Relaxed structures: amorphous SiO2/HfO2 with an oxide layer of 75% Cs and 25% B

Each slab has the added oxide between SiO2 below and HfO2 above. Learned potentials melted, quenched and relaxed it. DFT then relaxed only its middle, for up to 12 steps.

A slab (B2Cs6Hf24O102Si24), relaxed in r2SCAN:
158
Lattice="10.5 0 0 0 10.5 0 0 0 30" pbc="T T F"
O 4.816 9.271 5.209
O 5.303 1.534 5.335
O 2.946 6.941 5.432
O 7.318 10.379 5.42
O 1.127 8.597 5.523
O 5.71 4.229 5.636
Si 5.718 0.02 5.783
O 1.994 0.681 5.853
O 5.503 6.865 5.917
Si 4.252 7.87 5.925
O 0.053 6.23 6
O 7.854 5.862 6.135
Si 1.434 7.113 6.118
O 9.991 10.393 6.126
Si 5.011 2.874 6.218
O 3.381 3.003 6.183
O 0.699 2.908 6.293
Si 8.499 0.38 6.432
O 8.59 2.023 6.41
Si 6.28 5.552 6.424
Si 1.025 9.971 6.352
Si 2.096 2.129 6.609
Si 9.253 5.872 6.967
Si 9.8 2.844 7.14
O 5.594 0.103 7.406
O 3.852 8.416 7.392
O 9.397 4.352 7.506
O 1.685 7.072 7.738
O 5.571 2.79 7.762
O 1.512 9.627 7.882
O 8.112 10.235 7.876
O 6.005 5.307 8.025
O 2.183 1.842 8.213
O 9.069 6.907 8.231
Si 2.499 8.381 8.274
O 10.091 1.973 8.476
Si 6.66 10.375 8.588
Si 5.738 3.947 8.901
Si 0.996 1.994 9.277
O 6.271 9.108 9.609
O 6.828 1.11 9.682
O 4.325 4.032 9.742
O 0.41 5.654 9.719
Si 9.768 6.784 9.67
O 2.815 8.291 9.816
O 1.147 3.47 9.862
O 6.885 3.965 10.061
O 10.368 8.149 10.328
O 0.958 0.811 10.367
B 0.606 4.546 10.485
O 8.514 6.285 10.515
Si 7.367 1.085 11.231
O 3.476 6.069 11.203
Si 3.17 7.65 11.249
Si 6.078 8.881 11.241
O 8.971 0.93 11.316
Si 3.895 4.495 11.257
Si 0.039 0.785 11.713
Si 6.772 4.013 11.701
O 4.522 8.508 11.661
O 0.376 4.521 11.821
O 6.975 7.722 11.935
Si 0.233 8.261 11.927
O 6.558 10.315 11.901
O 2.783 3.561 11.957
Si 8.18 6.634 12.037
O 7.041 2.443 12.086
O 5.254 4.358 12.145
O 1.812 7.841 12.157
O 0.167 9.815 12.405
O 7.677 5.129 12.514
O 0.631 1.977 12.625
O 9.559 7.336 12.664
Si 1.306 3.523 12.79
Cs 3.907 0.898 13.405
O 1.407 3.923 14.271
O 7.069 7.107 15.425
O 3.365 0.847 15.896
Cs 0.346 1.383 16.03
Cs 7.02 4.057 16.086
Cs 0.021 5.534 16.189
B 6.376 7.785 16.22
Cs 3.586 6.139 16.58
O 5.624 8.447 16.994
O 9.271 3.286 17.462
O 1.534 7.887 17.531
Hf 3.622 1.542 17.605
O 2.219 2.962 17.604
O 5.233 2.675 17.739
Cs 9.136 8.606 17.698
O 6.974 6.909 18.834
O 3.676 10.34 18.882
O 7.035 9.921 19.047
O 0.61 10.17 19.013
O 0.346 4.978 19.145
Hf 2.128 8.767 19.074
O 3.833 4.893 19.212
O 3.896 7.642 19.184
Hf 9.258 3.462 19.345
Hf 5.768 8.386 19.272
Hf 2.016 3.749 19.433
O 7.285 4.244 19.362
Hf 5.403 3.463 19.614
O 3.472 2.366 19.934
O 8.779 1.626 19.999
O 0.611 2.489 20.105
O 9.056 7.133 20.535
O 5.816 1.803 20.631
Hf 7.363 5.99 20.622
O 1.809 7.358 20.562
Hf 7.35 0.419 20.683
Hf 0.159 0.597 20.66
Hf 3.955 0.623 20.786
Hf 0.197 6.143 20.826
Hf 3.809 6.239 20.75
O 5.669 7.197 20.97
O 5.457 4.725 21.237
O 9.106 4.657 21.216
O 2.114 4.828 21.241
O 5.484 9.81 21.164
O 2.109 10.234 21.183
O 9.082 9.952 21.276
O 0.315 0.651 22.874
O 3.815 0.656 22.868
O 7.311 0.652 22.869
O 0.312 5.902 22.878
O 3.817 5.906 22.875
O 7.313 5.902 22.878
O 0.316 3.375 23.069
O 3.81 3.379 23.07
O 7.311 3.378 23.07
O 0.312 8.626 23.065
O 3.811 8.63 23.073
O 7.314 8.625 23.068
Hf 2.062 4.49 23.363
Hf 5.561 4.492 23.363
Hf 9.065 4.492 23.36
Hf 2.061 9.742 23.355
Hf 5.564 9.74 23.356
Hf 9.062 9.741 23.355
Hf 0.313 1.905 24.456
Hf 3.812 1.903 24.455
Hf 7.311 1.904 24.453
Hf 0.313 7.158 24.457
Hf 3.812 7.156 24.46
Hf 7.314 7.154 24.46
O 2.07 0.61 24.828
O 5.564 0.61 24.827
O 9.056 0.613 24.825
O 2.069 5.862 24.832
O 5.563 5.859 24.837
O 9.064 5.862 24.833
O 2.061 3.05 24.888
O 5.558 3.05 24.884
O 9.064 3.052 24.88
O 2.058 8.303 24.882
O 5.564 8.299 24.881
O 9.063 8.303 24.881

A slab (B2Cs6Hf24O102Si24), relaxed in r2SCAN:
158
Lattice="10.5 0 0 0 10.5 0 0 0 30" pbc="T T F"
O 3.835 1.949 5.269
O 5.42 7.312 5.268
O 7.179 9.641 5.429
O 4.566 9.791 5.351
O 4.214 4.76 5.516
O 2.009 0.063 5.702
O 2.869 7.014 5.806
O 0.617 8.298 5.759
Si 5.799 8.831 5.834
O 9.753 10.49 5.761
Si 3.579 0.453 5.912
O 0.619 5.64 5.895
Si 4.319 6.324 6.011
O 7.817 1.751 6.118
Si 3.627 3.347 6.115
Si 8.202 0.136 6.241
O 2.006 3.444 6.292
Si 0.658 9.84 6.257
O 9.778 3.491 6.403
Si 1.352 7.005 6.355
Si 0.667 4.243 6.725
Si 8.435 2.931 7.103
O 5.976 8.555 7.427
O 3.978 0.544 7.49
O 4.425 3.103 7.51
O 7.401 4.099 7.626
O 4.625 6.351 7.614
O 8.092 10.269 7.835
O 0.725 9.852 7.866
O 1.272 7.04 7.988
Si 4.677 1.736 8.349
O 0.771 4.534 8.323
Si 5.634 7.336 8.44
O 8.822 2.155 8.47
O 6.238 1.427 8.673
Si 7.788 0.97 8.884
O 6.863 6.361 8.889
Si 7.25 4.82 9.08
Si 1.33 5.841 9.099
Si 1.035 9.65 9.406
O 2.444 8.844 9.559
O 4.974 8.014 9.73
O 3.984 1.73 9.839
O 2.794 5.546 9.786
O 1.162 0.652 10.02
O 6.116 4.093 10.019
O 8.545 4.977 10.039
O 10.335 8.898 10.159
O 8.048 0.612 10.416
O 0.44 6.191 10.38
Si 3.686 8.561 10.53
Si 3.864 1.056 11.309
O 4.023 9.934 11.298
Si 3.13 5.777 11.369
Si 8.453 5.937 11.39
O 8.766 7.49 11.373
Si 1.013 0.768 11.64
Si 5.935 4.558 11.578
O 3.364 7.373 11.598
O 4.396 4.918 11.842
Si 10.024 8.645 11.772
Si 8.657 0.671 11.915
O 6.922 5.778 11.931
O 10.072 1.525 11.985
Si 0.461 6.031 12.006
O 2.454 1.463 12.051
O 5.129 1.471 12.243
O 1.888 5.329 12.338
O 0.876 9.796 12.251
O 9.598 5.222 12.377
B 6.327 2.041 12.506
O 8.902 9.684 12.465
O 6.42 3.394 12.592
O 0.384 7.5 12.659
O 7.467 1.335 12.816
Cs 2.764 8.533 14.414
Cs 9.083 3.348 15.128
Cs 6.26 9.902 15.071
Cs 5.02 3.254 15.995
O 5.182 7.34 15.974
O 3.624 0.322 16.055
Cs 0.458 0.491 16.715
O 8.184 0.855 16.895
Cs 8.206 7.491 17.044
O 2.389 7.778 17.13
O 7.94 4.65 17.196
O 3.287 5.013 17.329
Hf 4.204 6.856 17.491
Hf 3.82 0.202 17.914
O 5.744 0.028 18.285
O 3.86 2.121 18.516
O 0.945 2.897 18.633
Hf 7.561 0.835 18.677
O 5.773 5.877 18.699
O 10.364 8.803 18.66
O 6.546 2.643 18.849
O 0.768 5.986 18.765
Hf 2.247 4.456 18.915
Hf 7.321 4.476 18.949
O 4.197 8.646 18.857
Hf 1.743 7.965 18.955
O 2.08 10.149 19.035
O 3.111 6.453 19.622
O 7.561 9.405 19.582
O 9.275 0.902 19.833
O 9.063 4.128 19.987
B 2.376 0.369 20.184
O 8.715 7.138 20.226
Hf 5.54 9.432 20.221
Hf 4.927 2.393 20.255
Hf 10.427 2.507 20.264
O 3.697 4.05 20.305
Hf 9.418 9.021 20.328
Hf 10.181 5.859 20.44
O 3.706 0.495 20.512
Hf 4.817 5.84 20.493
O 6.244 0.819 20.857
O 1.32 0.929 20.857
O 1.023 4.239 20.895
O 6.157 4.237 20.855
O 5.891 7.602 20.916
O 0.782 7.717 20.875
O 10.248 2.442 22.517
O 4.994 2.458 22.515
O 4.997 5.948 22.516
O 10.252 5.945 22.518
O 4.995 9.445 22.508
O 10.245 9.451 22.511
O 2.272 2.452 22.715
O 7.522 2.451 22.71
O 2.275 5.949 22.711
O 7.527 5.946 22.705
O 7.519 9.447 22.715
O 2.272 9.45 22.703
Hf 1.157 0.7 22.997
Hf 6.41 0.7 22.997
Hf 1.159 4.2 23.003
Hf 6.406 4.2 23
Hf 1.159 7.7 22.995
Hf 6.408 7.695 22.997
Hf 8.993 2.447 24.099
Hf 3.743 2.451 24.101
Hf 8.992 5.946 24.098
Hf 3.744 5.95 24.101
Hf 3.743 9.449 24.091
Hf 8.995 9.447 24.096
O 2.596 0.698 24.523
O 5.035 0.701 24.464
O 7.846 0.7 24.524
O 10.286 0.695 24.471
O 2.595 4.203 24.532
O 5.037 4.203 24.475
O 7.845 4.2 24.527
O 10.286 4.195 24.473
O 2.596 7.703 24.522
O 5.037 7.7 24.468
O 7.846 7.693 24.524
O 10.287 7.702 24.465

A slab (B2Cs6Hf24O102Si24), relaxed in r2SCAN:
158
Lattice="10.5 0 0 0 10.5 0 0 0 30" pbc="T T F"
O 3.696 0.195 5.243
O 1.957 2.213 5.281
O 0.95 10.071 5.33
O 6.264 9.827 5.444
O 7.103 7.134 5.617
O 8.821 9.131 5.627
Si 2.177 0.62 5.704
O 6.562 4.452 5.711
O 9.173 5.46 5.707
O 1.336 4.87 5.798
O 0.394 7.495 5.958
Si 5.102 0.3 6.1
Si 2.313 3.588 6.147
O 3.919 3.954 6.056
Si 7.304 8.705 6.072
Si 10.387 9.056 6.114
O 5.554 1.892 6.22
Si 7.601 5.665 6.154
Si 0.138 5.901 6.308
Si 5.445 3.518 6.514
O 2.238 0.575 7.312
O 4.855 10.169 7.584
O 2.057 3.175 7.695
O 6.982 8.707 7.685
O 10.259 9.547 7.657
O 7.612 5.646 7.776
O 0.058 5.784 7.923
O 5.776 3.847 8.104
Si 1.889 1.726 8.38
Si 5.565 8.991 8.45
O 4.657 7.613 8.489
O 0.335 1.472 8.776
O 2.055 7.077 8.823
Si 6.919 4.729 8.908
Si 10.296 10.442 8.986
Si 0.957 5.936 9.254
O 2.963 1.313 9.49
Si 3.511 7.101 9.519
O 8.83 0.233 9.708
O 8.082 3.949 9.737
O 1.62 4.554 9.788
O 6.255 5.667 10.044
O 5.784 9.5 9.962
O 3.755 5.614 10.063
O 0.711 9.684 10.086
O 0.136 6.472 10.584
O 3.513 8.04 10.848
Si 2.914 4.445 10.985
Si 3.128 1.405 11.085
Si 8.572 0.729 11.243
O 4.664 0.978 11.409
O 2.575 2.858 11.389
Si 8.341 3.866 11.351
Si 5.653 10.193 11.412
Si 5.677 5.22 11.513
O 8.428 2.285 11.589
O 4.493 4.154 11.694
Si 0.803 10.019 11.669
O 7.187 0.076 11.814
O 2.126 0.422 11.914
O 9.714 4.516 11.957
Si 0.439 5.624 11.966
O 9.895 0.265 12.082
O 7.084 4.567 12.144
O 1.984 5.164 12.148
O 5.289 6.589 12.335
Si 4.174 7.799 12.32
O 5.112 9.138 12.536
O 0.865 8.771 12.619
O 0.319 6.497 13.332
O 3.006 7.546 13.387
Cs 8.17 7.663 13.628
Si 1.387 7.742 13.797
Cs 1.064 2.659 14.197
O 1.169 8.17 15.258
Cs 3.575 10.214 16.016
Cs 4.575 4.797 16.123
Cs 9.848 10.234 16.109
Cs 9.028 4.839 16.211
O 1.504 2.056 16.642
O 5.489 7.691 16.704
O 7.989 7.692 16.684
O 5.496 1.986 16.752
O 7.99 2.015 16.757
B 6.738 8.038 17.105
B 6.745 1.657 17.15
O 6.757 8.774 18.34
O 6.75 0.915 18.417
O 3.33 3.517 18.42
O 10.154 3.515 18.426
O 3.214 6.242 18.511
O 10.261 6.242 18.512
O 3.16 8.735 18.504
O 10.305 8.734 18.518
O 3.288 0.975 18.608
O 10.193 0.982 18.617
Hf 1.498 2.261 18.568
O 6.736 3.452 18.637
O 6.745 6.261 18.659
Hf 4.885 7.508 18.847
Hf 4.908 2.318 18.892
Hf 8.567 2.321 18.903
Hf 8.581 7.514 18.87
Hf 1.487 7.546 18.963
Hf 3.223 4.845 20.048
O 1.492 3.751 20.149
Hf 10.26 4.846 20.054
Hf 6.734 4.861 20.105
Hf 3.208 10.136 20.086
Hf 6.738 10.139 20.073
Hf 10.269 10.139 20.094
O 5.027 8.993 20.223
O 8.449 8.992 20.247
O 4.946 3.749 20.364
O 8.53 3.754 20.365
O 1.489 8.95 20.391
O 1.49 0.971 20.468
O 5.064 1.013 20.505
O 8.417 1.012 20.509
O 1.488 6.268 20.522
O 4.934 6.277 20.499
O 8.549 6.28 20.504
O 3.24 5.114 22.194
O 6.742 5.113 22.191
O 10.238 5.112 22.193
O 3.233 10.363 22.194
O 6.737 10.364 22.194
O 10.236 10.363 22.195
O 3.241 2.391 22.394
O 6.743 2.392 22.391
O 10.241 2.391 22.392
O 3.24 7.642 22.388
O 6.739 7.641 22.386
O 10.241 7.641 22.389
Hf 1.489 1.279 22.68
Hf 4.993 1.281 22.679
Hf 8.491 1.279 22.68
Hf 1.49 6.53 22.676
Hf 4.989 6.53 22.674
Hf 8.49 6.529 22.673
Hf 3.241 3.865 23.781
Hf 6.743 3.868 23.779
Hf 10.241 3.865 23.78
Hf 3.239 9.117 23.779
Hf 6.739 9.114 23.778
Hf 10.238 9.116 23.779
O 1.491 5.16 24.149
O 4.993 5.162 24.148
O 1.49 2.719 24.208
O 4.994 2.721 24.205
O 8.491 2.722 24.205
O 8.49 5.164 24.151
O 1.489 7.97 24.201
O 4.99 7.97 24.202
O 8.487 7.971 24.198
O 1.487 10.411 24.153
O 4.987 10.412 24.15
O 8.488 10.412 24.155

A slab (B2Cs6Hf24O102Si24), relaxed in r2SCAN:
158
Lattice="10.5 0 0 0 10.5 0 0 0 30" pbc="T T F"
O 6.327 1.685 5.245
O 8.274 3.358 5.164
O 5.627 4.313 5.479
O 10.084 5.055 5.573
O 4.597 10.316 5.605
O 1.891 0.118 5.704
Si 6.782 3.162 5.736
O 0.167 2.249 5.878
Si 9.652 3.538 6.02
O 1.067 7.062 6.026
O 9.02 7.674 6.045
O 9.786 10.264 6.005
O 7.184 9.766 6.108
Si 5.993 0.391 6.173
O 3.271 8.268 6.245
O 3.303 5.57 6.321
Si 3.222 9.884 6.326
Si 0.534 0.724 6.408
Si 10.114 6.482 6.383
Si 8.67 9.215 6.536
Si 4.653 4.762 6.745
Si 2.508 6.942 6.738
O 6.888 3.154 7.364
O 4.352 3.371 7.582
O 9.363 3.619 7.603
O 5.704 0.952 7.697
O 5.41 5.811 7.711
O 3.261 10.345 7.878
O 0.81 0.624 8.037
O 9.987 6.098 7.976
Si 5.638 2.513 8.17
O 8.748 9.251 8.158
O 2.224 7.022 8.33
Si 9.175 4.836 8.642
O 6.569 7.898 8.655
Si 2.168 0.381 8.927
O 7.698 5.417 8.906
Si 6.348 6.304 8.911
Si 7.661 8.901 9.281
O 2.516 1.941 9.387
O 2.359 4.705 9.636
O 5.895 2.71 9.723
Si 2.059 6.332 9.823
O 9.718 4.19 9.989
O 7.069 10.24 9.996
O 5.6 6.058 10.3
O 2.245 10.003 10.293
Si 2.474 3.236 10.364
O 0.537 6.609 10.477
O 8.329 8.02 10.466
O 2.997 6.975 10.934
O 4.778 9.818 11.2
Si 5.46 2.816 11.264
O 3.865 3.149 11.253
O 1.199 3.181 11.377
Si 6.265 10.366 11.411
Si 10.105 3.646 11.461
Si 3.212 10.037 11.707
O 6.08 1.428 11.931
Si 5.728 5.734 11.862
O 6.096 4.124 12.028
Si 7.96 7.887 12.028
Cs 10.406 0.099 12.078
O 9.227 2.549 12.138
Si 0.134 6.486 12.053
O 10.018 5.025 12.382
O 7.003 6.632 12.421
O 7.194 9.337 12.413
O 2.889 0.81 12.567
O 4.397 6.069 12.648
O 9.468 7.572 12.624
Si 3.044 7.097 12.687
O 2.959 8.737 12.659
O 1.464 6.558 12.946
Cs 2.743 3.482 14.071
Cs 8.05 4.005 14.31
O 3.247 7.124 14.453
O 4.893 5.55 15.343
B 3.934 6.535 15.488
Cs 2.839 9.984 15.56
Cs 6.991 10.353 16.175
Cs 0.431 6.22 16.523
O 6.849 3.083 16.746
O 3.828 3.11 16.841
O 3.552 6.926 16.76
Hf 5.362 4.339 16.926
O 5.855 5.965 18.2
O 8.391 9.007 18.304
O 2.388 9.201 18.268
O 5.359 1.054 18.382
O 8.911 1.152 18.353
O 1.853 1.303 18.461
O 1.513 3.89 18.458
O 5.411 8.677 18.511
O 8.971 3.608 18.57
O 8.802 6.323 18.551
Hf 3.654 2.275 18.749
Hf 3.593 7.673 18.656
Hf 7.227 2.371 18.75
O 5.377 3.541 18.831
Hf 7.209 7.467 18.916
Hf 0.104 2.316 18.965
O 1.572 6.861 19.074
O 3.725 6.011 19.916
Hf 1.967 10.2 19.938
Hf 8.78 10.155 19.881
B 0.585 7.241 19.956
Hf 5.38 10.16 19.985
Hf 1.896 4.93 20.074
Hf 5.464 5.021 20.148
Hf 8.862 4.994 20.055
O 0.105 0.654 20.2
O 3.658 0.789 20.237
O 7.136 0.815 20.156
O 0.289 8.528 20.342
O 3.465 3.515 20.456
O 7.215 3.568 20.469
O 7.118 6.14 20.492
O 3.635 8.755 20.499
O 7.135 8.79 20.526
O 0.134 3.528 20.57
O 0.081 6.12 20.582
O 1.878 4.666 22.172
O 5.38 4.671 22.173
O 8.871 4.671 22.174
O 1.878 9.915 22.167
O 5.379 9.919 22.169
O 8.87 9.92 22.168
O 1.882 2.14 22.363
O 5.383 2.142 22.368
O 8.881 2.144 22.366
O 1.881 7.389 22.364
O 5.381 7.392 22.369
O 8.88 7.392 22.366
Hf 0.132 3.255 22.654
Hf 3.632 3.256 22.654
Hf 7.131 3.26 22.657
Hf 0.132 8.504 22.65
Hf 3.633 8.504 22.651
Hf 7.13 8.509 22.654
Hf 1.881 0.668 23.75
Hf 5.382 0.669 23.754
Hf 8.88 0.67 23.752
Hf 1.881 5.919 23.754
Hf 5.382 5.92 23.758
Hf 8.88 5.921 23.757
O 0.13 4.625 24.125
O 3.631 4.624 24.127
O 7.129 4.627 24.136
O 0.129 9.874 24.12
O 3.63 9.874 24.122
O 7.129 9.876 24.13
O 0.133 1.815 24.179
O 3.631 1.815 24.18
O 7.132 1.817 24.18
O 0.132 7.067 24.18
O 3.631 7.067 24.181
O 7.132 7.068 24.183

A slab (B2Cs6Hf24O102Si24), relaxed in r2SCAN:
158
Lattice="10.5 0 0 0 10.5 0 0 0 31" pbc="T T F"
O 10.432 10.447 5.494
O 2.629 0.649 5.595
O 0.204 5.222 5.592
O 7.85 9.579 5.618
O 2.8 4.302 5.712
O 0.784 2.546 5.773
O 5.471 4.987 5.824
O 8.093 5.905 5.783
O 9.876 7.841 5.946
O 6.049 7.687 5.977
O 5.212 10.276 5.991
Si 1.084 0.961 6.076
Si 1.238 4.073 6.173
Si 9.383 9.387 6.187
O 4.524 2.376 6.308
Si 6.55 6.152 6.29
Si 9.622 6.257 6.293
Si 4.257 4.004 6.407
Si 6.425 9.243 6.375
Si 4.026 0.804 6.464
O 1.032 0.646 7.664
O 1.184 4.244 7.785
O 9.28 9.691 7.793
O 6.723 6.075 7.885
O 9.85 6.064 7.912
O 3.598 0.367 7.997
O 4.113 4.438 7.965
O 6.734 9.429 7.977
Si 8.024 10.09 8.741
Si 2.177 0.593 8.786
O 7.815 1.216 8.831
Si 0.467 5.274 8.805
O 5.628 2.714 9.111
O 2.258 2.147 9.371
Si 4.799 4.076 9.368
O 1.513 6.348 9.419
Si 6.421 6.512 9.397
O 5.256 7.615 9.768
Si 6.845 1.998 9.932
O 10.35 4.441 10.043
O 5.798 5.155 10.023
O 7.901 6.904 9.952
O 1.892 10.101 9.956
O 8.396 9.456 10.201
O 3.694 3.915 10.561
Si 2.738 2.616 10.798
O 7.688 3.077 10.826
Si 8.756 7.983 10.814
Si 1.38 6.977 10.902
O 10.4 7.778 10.934
O 6.135 0.973 10.977
Si 4.478 7.945 11.177
O 2.881 7.504 11.309
O 4.495 9.515 11.482
Si 0.377 4.326 11.571
O 3.6 1.554 11.668
O 1.491 3.134 11.743
Si 4.86 0.521 11.881
O 1.107 5.732 11.967
Cs 0.316 0.158 12.225
Si 7.961 3.862 12.239
O 7.294 5.34 12.292
O 5.406 7.172 12.31
O 8.086 7.884 12.292
O 9.577 4.017 12.468
Si 6.945 6.841 12.871
O 5.15 0.618 13.449
O 7.247 3.074 13.463
Cs 4.429 4.257 13.457
O 8.959 1.457 13.951
B 7.77 1.926 14.164
O 6.977 6.857 14.447
Si 5.628 0.423 15.015
O 6.864 1.483 15.153
O 6.012 9.396 15.283
O 4.413 1.032 15.914
Hf 7.441 8.085 16.114
O 9.462 7.729 16.234
Cs 3.588 7.77 16.155
Cs 10.124 0.638 16.492
Cs 9.605 4.487 16.495
B 3.531 0.971 17.032
Cs 5.466 3.751 17.098
O 6.756 6.695 17.253
O 7.747 9.532 17.42
O 0.983 6.542 17.517
O 3.11 10.268 17.476
O 3.127 2.147 17.575
Si 10.3 7.645 17.631
O 0.509 8.982 18.165
O 9.238 7.203 18.848
O 0.815 4.239 18.879
O 7.791 4.444 18.889
O 1.085 1.003 19.045
O 2.998 7.805 19.037
O 8.803 1.249 19.064
O 6.203 1.259 19.138
O 3.338 4.529 19.085
Hf 7.274 6.367 19.215
Hf 2.111 9.704 19.232
Hf 2.038 2.79 19.299
Hf 1.879 5.959 19.317
Hf 7.442 10.086 19.278
O 6.286 8.286 19.478
Hf 7.682 2.747 19.927
O 5.525 5.908 20.016
O 3.906 9.94 20.336
Hf 4.539 7.833 20.469
O 9.028 9.594 20.5
Hf 10.22 0.987 20.693
O 3.535 2.558 20.738
Hf 5.008 1.144 20.805
O 0.729 6.56 20.814
O 5.97 3.091 20.913
Hf 4.359 4.488 20.898
Hf 9.612 7.722 20.899
O 3.283 6.248 21.032
O 1.129 9.773 21.049
O 1.056 2.514 21.122
O 8.009 6.621 21.206
O 6.524 10.273 21.19
O 8.809 2.288 21.398
O 5.209 8.046 22.455
O 5.195 4.91 22.708
O 10.49 0.812 22.802
O 0.141 4.63 22.844
O 10.465 8.013 22.77
O 2.518 8.076 22.819
O 5.33 1.111 22.876
O 2.595 4.615 22.878
O 2.535 0.958 22.964
Hf 1.695 2.822 23.106
Hf 1.488 6.277 23.124
Hf 6.521 9.771 23.112
O 7.79 4.315 23.168
Hf 1.406 9.773 23.188
Hf 6.731 6.141 23.295
O 7.766 8.167 23.339
O 7.841 0.683 23.764
Hf 4.005 8.049 24.233
Hf 6.642 2.62 24.254
Hf 9.369 4.501 24.352
Hf 4.124 4.75 24.387
Hf 9.427 7.842 24.39
Hf 4.057 0.863 24.485
Hf 9.602 1.163 24.485
O 0.365 2.826 24.631
O 3.281 2.827 24.556
O 0.175 6.253 24.694
O 2.861 6.367 24.722
O 5.353 6.579 24.669
O 5.3 9.586 24.681
O 8.235 6.193 24.812
O 2.75 9.71 24.795
O 10.273 9.738 24.838
O 8.452 2.773 25.194
O 5.813 4.106 25.173
O 5.582 1.553 25.493

A slab (B2Cs6Hf24O102Si24), relaxed in r2SCAN:
158
Lattice="10.5 0 0 0 10.5 0 0 0 30" pbc="T T F"
O 8.019 7.15 5.196
O 6.321 9.27 5.301
O 5.318 6.712 5.447
O 4.869 4.063 5.588
O 8.17 0.663 5.651
O 5.598 1.404 5.823
O 0.346 6.641 5.843
Si 6.573 7.713 5.774
O 3.066 2.214 6.001
Si 6.651 0.181 6.088
O 2.818 5.676 6.094
O 0.367 1.914 6.239
Si 4.449 5.534 6.188
Si 9.285 6.987 6.234
Si 4.62 2.615 6.321
O 8.524 3.012 6.42
Si 9.27 1.555 6.516
O 1.88 10.378 6.566
Si 1.857 1.486 6.798
Si 1.638 6.504 6.845
O 9.398 8.479 6.886
O 8.886 5.684 7.116
O 2.342 7.92 7.164
O 6.735 7.722 7.393
Si 8.494 4.187 7.533
O 6.513 10.289 7.686
O 9.37 0.597 7.839
O 4.791 5.529 7.783
Si 1.972 9.331 7.799
O 4.869 2.918 7.922
Si 9.541 9.507 8.142
O 7.057 4.287 8.233
O 1.124 5.967 8.311
O 2.27 1.735 8.386
Si 6.81 8.898 8.503
O 9.59 3.572 8.561
Si 5.484 4.293 8.578
O 0.569 9.319 8.636
O 3.149 9.835 8.791
O 8.341 9.027 9.129
Si 2.945 0.78 9.521
O 5.795 8.657 9.705
Si 1.291 5.891 9.922
O 4.317 1.361 10.079
Si 9.539 3.867 10.153
O 5.469 4.332 10.187
O 10.44 5.174 10.478
O 1.439 7.405 10.503
O 8.107 4.344 10.707
O 2.453 5.015 10.677
O 1.971 0.596 10.793
O 9.909 2.453 10.824
O 6.672 2.088 10.917
Si 6.682 3.713 11.106
Si 5.438 8.665 11.325
Si 5.306 1.283 11.358
O 3.809 8.307 11.391
Si 2.341 7.868 11.8
O 5.533 10.261 11.781
O 10.166 0.431 12.003
B 9.913 1.794 12.005
Si 1.275 0.18 12.167
O 6.321 7.752 12.207
Si 2.577 5.008 12.327
Cs 8.887 7.163 12.402
O 1.57 9.125 12.537
O 4.7 2.126 12.608
O 6.484 4.058 12.659
O 4.029 4.672 12.837
O 2.233 6.557 12.787
O 1.554 3.951 13.025
O 9.939 2.475 13.203
O 1.722 1.227 13.353
Si 5.09 3.551 13.379
Si 0.966 2.639 13.794
O 5.162 3.415 14.917
O 1.031 2.827 15.366
Cs 4.437 0.809 15.655
Cs 7.754 4.164 16.296
Cs 7.562 9.182 16.292
Cs 3.345 4.873 16.402
Cs 1.133 9.213 16.433
B 0.962 2.135 16.64
O 10.235 1.721 17.047
O 6.158 6.886 17.085
O 9.646 7.303 17.167
O 6.488 1.726 17.271
O 2.139 1.973 17.269
O 4.315 2.781 18.929
Hf 5.961 6.76 18.92
Hf 9.902 6.765 18.927
O 4.233 8.057 18.949
O 0.993 0.164 18.987
O 7.992 0.247 18.973
O 4.37 0.272 18.975
Hf 9.718 1.418 19.032
O 1.12 5.485 18.973
O 4.312 5.503 19.038
O 1.154 8.011 19.003
Hf 6.038 1.559 19.064
O 7.946 5.89 19.107
Hf 2.638 1.634 19.351
O 8.636 3.023 19.399
O 0.754 2.628 19.587
Hf 2.726 6.887 19.561
O 6.411 8.393 20.124
O 9.509 8.319 20.265
O 6.285 3.109 20.457
Hf 4.51 4.119 20.522
Hf 7.871 4.462 20.541
Hf 0.945 9.417 20.523
Hf 4.475 9.448 20.481
Hf 1.08 4.271 20.605
Hf 7.944 9.591 20.591
O 2.78 3.059 20.853
O 2.69 0.297 20.979
O 6.162 0.278 21.012
O 9.744 0.35 20.989
O 9.773 5.294 20.995
O 6.122 5.575 21.014
O 2.723 8.297 20.977
O 2.704 5.555 21.087
O 0.957 4.377 22.685
O 4.453 4.378 22.688
O 7.962 4.381 22.688
O 0.953 9.628 22.68
O 4.463 9.629 22.681
O 7.957 9.63 22.68
O 0.961 1.656 22.868
O 4.456 1.657 22.874
O 7.959 1.656 22.874
O 0.958 6.902 22.878
O 4.458 6.904 22.876
O 7.956 6.905 22.876
Hf 2.708 0.539 23.159
Hf 6.207 0.539 23.162
Hf 9.709 0.537 23.161
Hf 2.707 5.785 23.171
Hf 6.206 5.789 23.168
Hf 9.707 5.786 23.17
Hf 0.96 3.121 24.266
Hf 4.457 3.121 24.269
Hf 7.96 3.122 24.267
Hf 0.957 8.372 24.265
Hf 4.458 8.373 24.265
Hf 7.957 8.376 24.265
O 2.703 4.412 24.644
O 6.208 4.415 24.639
O 9.712 4.414 24.645
O 2.705 9.663 24.627
O 6.209 9.668 24.637
O 9.707 9.666 24.636
O 2.707 1.969 24.694
O 6.207 1.975 24.69
O 9.711 1.972 24.687
O 2.71 7.222 24.696
O 6.206 7.225 24.694
O 9.706 7.224 24.693
